Relaxed point defects in Ga3Na3As4O12 (I-43d)

Each is one defect in a periodic cell, named by the atoms that it adds and removes. Nearby atoms may have rearranged, and its site needn't be the most stable one. Unless it was free, the lattice is the bulk crystal's, which may come from another functional.

One Ga vacancy (As16Ga11Na12O48, net moment 3 μB), relaxed in r2SCAN:
87
Lattice="0 0 -11.4315 0 11.4315 0 11.4315 11.4315 -11.4315" pbc="T T T"
O 9.92 20.565 -20.523
Na 10.003 11.432 -20.005
O 9.92 13.73 -19.487
O 8.089 15.66 -19.468
As 9.187 19.415 -19.389
O 7.998 9.105 -18.681
O 10.085 10.914 -17.707
O 10.914 15.698 -17.577
Ga 8.568 10.008 -17.187
Na 8.57 15.657 -17.131
O 6.223 15.652 -16.749
O 7.209 11.095 -16.603
As 10.818 12.048 -16.557
O 5.102 12.719 -16.463
O 10.978 17.659 -15.762
Ga 5.697 14.269 -15.669
O 9.091 20.435 -15.739
As 7.921 19.337 -14.97
O 9.027 15.674 -14.802
O 7.174 13.768 -14.692
O 4.27 14.828 -14.651
Na 4.287 5.716 -14.289
Na 7.181 11.432 -14.289
Ga 10.003 17.147 -14.289
O 4.27 8.035 -13.927
O 7.174 9.095 -13.887
O 2.383 9.947 -13.775
O 9.027 18.62 -13.777
As 3.508 13.608 -13.611
As 7.921 14.957 -13.609
Ga 5.697 8.594 -12.91
O 2.351 3.256 -12.795
O 9.091 13.859 -12.84
O 10.978 16.635 -12.817
O 5.102 10.144 -12.116
O 4.304 5.354 -11.97
O 7.209 11.768 -11.976
As 10.818 22.246 -12.022
O 6.223 7.211 -11.829
Ga 2.876 4.336 -11.411
Na 2.875 10.409 -11.426
Ga 8.568 12.855 -11.392
Na 8.57 18.638 -11.447
O 10.914 18.597 -11.001
O 1.4 5.313 -10.91
O 0.575 10.108 -10.9
As 5.941 11.114 -10.918
O 10.085 11.949 -10.872
As 5.065 6.394 -10.75
O 4.864 12.35 -10.58
O 6.191 16.633 -10.058
Ga 0.006 8.613 -9.997
O 3.471 3.542 -9.861
O 7.998 13.758 -9.897
Na 5.698 14.284 -9.596
O 3.71 9.426 -9.492
As 9.187 14.88 -9.19
O 8.089 18.634 -9.111
O 1.365 8.029 -8.91
As 2.633 13.776 -8.891
Na 1.393 5.716 -8.574
Ga 7.146 17.147 -8.574
As 2.633 9.087 -8.256
O 1.365 3.402 -8.237
O 3.71 13.438 -7.655
Na 5.698 8.579 -7.551
O 3.471 7.889 -7.287
Ga 0.006 2.818 -7.15
O 6.191 6.23 -7.089
O 4.864 10.513 -6.568
As 5.065 16.469 -6.397
O 0.575 1.324 -6.247
O 1.4 6.118 -6.237
As 5.941 11.749 -6.229
Ga 2.876 7.095 -5.736
Na 2.875 12.454 -5.721
O 4.304 6.078 -5.177
As 0.653 5.036 -5.048
O 2.351 8.176 -4.353
Na 0.004 8.558 -4.349
O 0.485 10.894 -4.345
As 3.508 9.255 -3.537
O 2.383 12.916 -3.372
Ga 1.428 11.432 -2.858
O 0.485 0.537 -1.371
Na 0.004 2.874 -1.367
As 0.653 6.396 -0.668
